Relaxed surfaces of Ta2C2N7Zr6Nb (R3m)

Miller indices refer to the conventional cell with roughly a = 3.2 Å, c = 72.4 Å. A slab's termination, or an adsorbate's site, needn't be the most stable one. Unless it was free, the lattice is the bulk crystal's, which may come from another functional.

A (01-12) slab (8 C, 28 N, 4 Nb, 8 Ta and 24 Zr atoms), relaxed in r2SCAN with the first 30 atoms held:
72
Lattice="3.1704 0 0 0 24.2101 0 0 0 28.0709" pbc="T T F"
C 0 0.722 11.851
Zr 1.585 12.881 11.855
N 0 3.387 12.053
Zr 1.585 18.297 12.266
Zr 0 7.402 12.357
N 0 11.48 12.667
Ta 1.585 23.59 12.667
Zr 0 15.555 12.976
Zr 1.585 4.664 13.068
N 0 19.555 13.279
Zr 1.585 10.077 13.478
C 0 22.256 13.484
Ta 0 1.878 13.774
N 1.585 14.078 13.782
N 1.585 16.911 13.996
N 0 5.839 14.075
N 0 8.668 14.289
Nb 1.585 20.873 14.297
C 1.585 0.514 14.589
Zr 0 12.674 14.593
N 1.585 3.18 14.791
Zr 0 18.089 15.003
Zr 1.585 7.194 15.095
N 1.585 11.273 15.404
Ta 0 23.383 15.405
Zr 1.585 15.347 15.713
Zr 0 4.456 15.806
N 1.585 19.348 16.017
Zr 0 9.869 16.216
C 1.585 22.048 16.222
Zr 0 15.933 7.667
N 1.585 14.468 8.243
N 1.585 17.343 8.448
Ta 0 2.22 8.655
C 1.585 0.852 9.152
Zr 0 13.145 9.159
N 1.585 3.587 9.332
Zr 0 18.48 9.536
N 1.585 11.669 9.819
Ta 0 23.816 10.086
Zr 1.585 15.756 10.235
Zr 0 4.78 10.4
N 1.585 19.707 10.541
C 1.585 22.449 10.746
Zr 0 10.382 10.784
N 0 14.279 11.005
Ta 1.585 2.107 11.111
N 0 17.133 11.198
N 1.585 6.032 11.279
Nb 0 21.096 11.544
N 1.585 8.951 11.554
Ta 1.585 1.663 16.525
N 0 13.801 16.518
N 0 16.736 16.788
N 1.585 5.616 16.87
Nb 0 20.652 16.966
N 1.585 8.468 17.065
C 0 0.322 17.32
Zr 1.585 12.369 17.287
N 0 3.019 17.507
Zr 1.585 17.993 17.688
Zr 0 6.989 17.834
Ta 1.585 23.156 17.988
N 0 11.077 18.253
Zr 1.585 4.266 18.53
N 0 19.165 18.732
Zr 1.585 9.599 18.911
C 0 21.914 18.902
Nb 1.585 20.549 19.446
N 0 5.395 19.618
N 0 8.275 19.825
Zr 1.585 6.806 20.4

A (0 1 -1 14) slab (10 C, 35 N, 5 Nb, 10 Ta and 30 Zr atoms), relaxed in r2SCAN with the first 32 atoms held:
90
Lattice="3.1704 0 0 0 27.3305 0 0 0 27.6118" pbc="T T F"
Zr 1.585 5.616 11.563
C 0 19.347 11.597
N 0 4.001 11.741
Nb 1.585 17.754 11.788
Zr 1.585 2.327 11.889
N 0 12.957 12.35
N 0 24.814 12.427
N 1.585 0.207 12.836
N 1.585 15.668 12.753
Zr 0 10.837 13.297
N 1.585 9.161 13.444
Ta 0 22.742 13.399
Zr 0 7.549 13.624
C 1.585 21.166 13.599
Zr 1.585 13.633 13.745
N 1.585 5.94 13.807
Ta 0 19.61 13.809
Zr 1.585 25.577 13.868
Zr 0 4.329 13.988
C 1.585 18.06 14.022
N 1.585 2.713 14.166
Nb 0 16.467 14.213
Zr 0 1.04 14.314
N 1.585 11.67 14.776
N 1.585 23.527 14.852
N 0 14.38 15.178
N 0 26.25 15.261
Zr 1.585 9.55 15.723
Ta 1.585 21.455 15.825
N 0 7.874 15.869
Zr 1.585 6.262 16.05
C 0 19.879 16.024
N 0 15.336 7.657
N 0 26.979 7.848
N 1.585 11.767 8.482
Zr 0 13.434 8.509
Zr 1.585 16.202 8.652
Zr 1.585 0.637 8.77
Zr 0 10.236 8.811
C 1.585 23.68 8.775
Ta 0 25.21 8.811
N 1.585 8.61 8.882
Ta 0 22.15 9.136
N 1.585 5.345 9.226
Zr 0 6.944 9.201
C 1.585 20.56 9.153
Zr 0 3.732 9.53
Nb 0 19.092 9.508
N 1.585 14.29 9.873
N 1.585 26.091 10.07
N 0 1.518 10.338
N 0 16.966 10.27
N 0 10.458 10.948
Zr 1.585 12.132 10.884
Ta 1.585 24.029 11.067
Zr 1.585 8.864 11.203
C 0 22.431 11.193
Zr 0 15.021 11.27
N 0 7.248 11.359
Ta 1.585 20.847 11.423
Zr 0 26.939 11.411
Zr 0 12.275 16.209
Ta 1.585 18.364 16.183
N 0 4.631 16.253
Zr 0 24.193 16.344
Zr 1.585 3.015 16.41
C 0 16.789 16.438
Nb 1.585 15.181 16.555
N 0 1.418 16.664
Zr 1.585 27.074 16.726
N 0 10.356 17.271
N 0 22.238 17.323
N 1.585 13.108 17.552
N 1.585 24.916 17.737
Zr 0 8.143 18.08
Ta 0 20.141 18.104
Zr 0 4.931 18.411
N 1.585 6.531 18.385
Ta 0 17.075 18.482
C 1.585 18.691 18.459
N 1.585 3.266 18.731
Zr 0 1.641 18.8
Zr 1.585 11.238 18.845
Nb 0 13.997 18.829
C 1.585 15.564 18.819
Zr 1.585 22.999 18.966
N 1.585 0.109 19.126
Zr 0 25.771 19.1
N 0 12.204 19.773
N 0 23.866 19.955

A (10-11) slab (8 C, 28 N, 4 Nb, 8 Ta and 24 Zr atoms), relaxed in r2SCAN with the first 33 atoms held:
72
Lattice="3.1704 0 0 -1.5852 24.1582 0 0 0 28.4604" pbc="T T F"
C 1.585 23.032 11.765
N 1.585 20.326 11.867
Zr 1.585 16.317 12.019
N 1.585 12.233 12.174
Zr 1.585 8.146 12.329
N 1.585 4.123 12.482
C 1.585 1.452 12.583
Nb 0 21.75 12.729
N 0 17.779 12.88
N 0 14.941 12.987
Zr 0 10.931 13.139
Zr 0 5.506 13.345
Ta 0 0.211 13.546
Zr 1.585 19.064 13.747
Zr 1.585 13.637 13.953
N 1.585 9.623 14.105
N 1.585 6.787 14.212
Ta 1.585 2.819 14.363
C 0 23.136 14.509
N 0 20.43 14.611
Zr 0 16.421 14.763
N 0 12.337 14.918
Zr 0 8.25 15.073
N 0 4.227 15.225
C 0 1.556 15.327
Nb 1.585 21.854 15.473
N 1.585 17.883 15.624
N 1.585 15.045 15.731
Zr 1.585 11.035 15.883
Zr 1.585 5.61 16.089
Ta 1.585 0.315 16.29
Zr 0 19.168 16.491
Zr 0 13.741 16.696
N 0 14.771 7.787
Zr 1.585 13.63 8.446
Ta 1.585 2.583 9.236
Zr 0 16.209 9.345
N 0 12.116 9.386
N 0 4.015 9.753
C 0 1.28 9.888
N 1.585 17.723 10.028
N 1.585 14.857 10.217
Zr 1.585 10.926 10.439
Zr 1.585 5.317 10.679
Ta 1.585 0.144 10.955
Zr 0 18.94 11.033
Zr 0 13.562 11.218
N 0 9.602 11.323
N 0 6.662 11.415
Ta 0 2.745 11.689
N 0 9.762 16.894
N 0 6.896 17.012
Ta 0 2.923 17.118
C 1.585 23.247 17.244
N 1.585 20.517 17.377
Zr 1.585 16.634 17.49
N 1.585 12.421 17.718
Zr 1.585 8.368 17.821
N 1.585 4.384 17.947
C 1.585 1.682 18.057
Nb 0 21.944 18.152
N 0 17.966 18.487
Zr 0 11.081 18.603
Zr 0 5.738 18.813
Ta 0 0.388 18.875
Zr 1.585 19.356 19.184
N 1.585 9.875 19.657
N 1.585 6.987 19.766
C 0 23.423 19.932
N 0 20.673 20.073
Zr 0 8.473 20.391
Nb 1.585 22.128 20.619

A (01-15) slab (8 C, 28 N, 4 Nb, 8 Ta and 24 Zr atoms), relaxed in r2SCAN with the first 34 atoms held:
72
Lattice="3.1704 0 0 1.5852 24.5707 0 0 0 28.4977" pbc="T T F"
Zr 3.17 3.163 11.773
N 1.585 9.982 12.134
Nb 1.585 19.646 12.103
Ta 1.585 0.317 12.165
Zr 3.17 16.801 12.495
Zr 3.17 8.497 12.784
C 1.585 23.441 12.822
N 1.585 4.219 12.905
Zr 1.585 13.997 12.895
N 3.17 1.497 13.32
N 1.585 7.007 13.433
N 3.17 12.44 13.532
Ta 3.17 22.017 13.484
N 1.585 17.939 13.642
Zr 3.17 5.452 14.07
N 3.17 15.231 14.061
C 1.585 20.599 14.147
Zr 1.585 10.954 14.181
Zr 1.585 2.652 14.471
N 3.17 9.471 14.832
Nb 3.17 19.135 14.801
Ta 1.585 24.376 14.863
Zr 1.585 16.29 15.193
Zr 1.585 7.986 15.482
C 3.17 22.93 15.52
N 3.17 3.707 15.602
Zr 3.17 13.486 15.593
N 1.585 0.985 16.018
N 3.17 6.495 16.131
N 1.585 11.928 16.229
Ta 1.585 21.505 16.182
N 3.17 17.428 16.34
Zr 1.585 4.941 16.768
N 1.585 14.719 16.758
Zr 1.585 14.973 7.656
N 3.17 13.446 8.064
N 3.17 16.28 8.6
Zr 1.585 12.043 8.822
N 3.17 10.51 9.328
Ta 3.17 0.704 9.796
Zr 1.585 17.287 9.804
Zr 1.585 9.087 10.131
C 3.17 23.847 10.117
Zr 3.17 14.497 10.192
N 1.585 1.961 10.654
N 3.17 7.561 10.658
N 1.585 12.94 10.79
N 3.17 18.39 10.939
Ta 1.585 22.519 10.943
N 1.585 15.76 11.303
Zr 1.585 6.099 11.414
Zr 3.17 11.46 11.481
C 3.17 21.087 11.46
Zr 3.17 10.375 16.825
C 3.17 20.097 16.836
Zr 3.17 2.091 17.151
Nb 1.585 18.615 17.422
N 1.585 8.945 17.62
Ta 3.17 23.852 17.572
Zr 3.17 15.88 17.836
Zr 3.17 7.394 18.129
C 1.585 22.428 18.214
N 1.585 3.188 18.327
N 3.17 0.518 18.674
Ta 3.17 20.984 18.719
N 1.585 5.995 18.932
N 1.585 16.926 19.002
Zr 3.17 4.441 19.387
C 1.585 19.645 19.49
Zr 1.585 1.73 19.9
Nb 3.17 18.22 19.865
N 3.17 2.777 20.708

A (0 1 -1 11) slab (10 C, 35 N, 5 Nb, 10 Ta and 30 Zr atoms), relaxed in r2SCAN with the first 41 atoms held:
90
Lattice="3.1704 0 0 1.5852 26.156 0 0 0 29.3365" pbc="T T F"
N 3.17 2.522 11.7
Zr 1.585 9.905 11.804
N 3.17 8.32 12.135
Zr 1.585 6.733 12.464
N 3.17 14.116 12.568
N 1.585 16.852 12.718
Ta 3.17 23.956 12.705
N 3.17 5.141 12.792
Zr 3.17 0.666 12.909
Zr 1.585 3.488 13.095
C 1.585 22.405 13.05
Ta 3.17 20.874 13.404
Zr 3.17 12.092 13.708
C 1.585 19.351 13.76
Zr 1.585 14.918 13.895
N 1.585 10.437 14.009
Nb 3.17 17.783 14.098
N 1.585 24.872 14.079
N 1.585 1.465 14.234
Zr 3.17 8.849 14.338
N 1.585 7.263 14.669
Zr 3.17 5.676 14.999
N 1.585 13.059 15.102
Ta 1.585 22.899 15.24
N 1.585 4.084 15.326
N 3.17 15.795 15.252
Zr 3.17 25.765 15.443
Zr 3.17 2.432 15.629
C 3.17 21.348 15.584
Ta 1.585 19.818 15.938
Zr 1.585 11.035 16.242
C 3.17 18.294 16.294
Zr 3.17 13.861 16.429
N 3.17 9.38 16.543
Nb 1.585 16.726 16.632
N 3.17 23.815 16.613
N 3.17 0.408 16.768
Zr 1.585 7.792 16.872
N 3.17 6.207 17.203
Zr 1.585 4.619 17.533
N 3.17 12.002 17.637
N 3.17 16.024 7.675
Ta 3.17 25.789 7.997
C 1.585 24.332 8.061
Zr 1.585 16.967 8.596
Ta 3.17 22.852 8.576
Zr 3.17 14.206 8.696
C 1.585 21.293 8.701
N 1.585 12.552 8.827
N 3.17 0.743 9.03
Nb 3.17 19.894 9.229
Zr 3.17 11.061 9.301
N 1.585 9.455 9.512
Zr 3.17 7.845 9.992
N 1.585 15.182 9.975
N 3.17 17.864 10.148
N 1.585 6.255 10.155
Zr 1.585 1.739 10.287
Ta 1.585 24.989 10.293
Zr 3.17 4.701 10.618
C 3.17 23.402 10.583
Ta 1.585 21.822 10.931
Zr 1.585 13.143 11.189
Zr 3.17 16.029 11.301
C 3.17 20.327 11.312
N 3.17 11.483 11.409
N 3.17 25.972 11.546
Nb 1.585 18.771 11.602
N 1.585 14.753 17.74
Ta 3.17 21.812 17.791
N 3.17 3.034 17.932
Zr 1.585 24.66 17.955
C 1.585 20.281 18.116
Zr 1.585 1.366 18.155
Ta 3.17 18.746 18.335
Zr 3.17 9.855 18.713
C 1.585 17.282 18.838
Nb 3.17 15.717 18.96
Zr 1.585 12.961 19.149
N 1.585 22.797 19.121
N 1.585 8.288 19.166
Zr 3.17 6.685 19.341
N 3.17 25.478 19.325
N 1.585 5.074 19.827
Zr 3.17 3.467 20.037
N 3.17 13.998 20.014
N 1.585 1.951 20.507
Zr 3.17 0.314 20.627
Zr 3.17 23.72 20.564
N 1.585 24.582 21.574
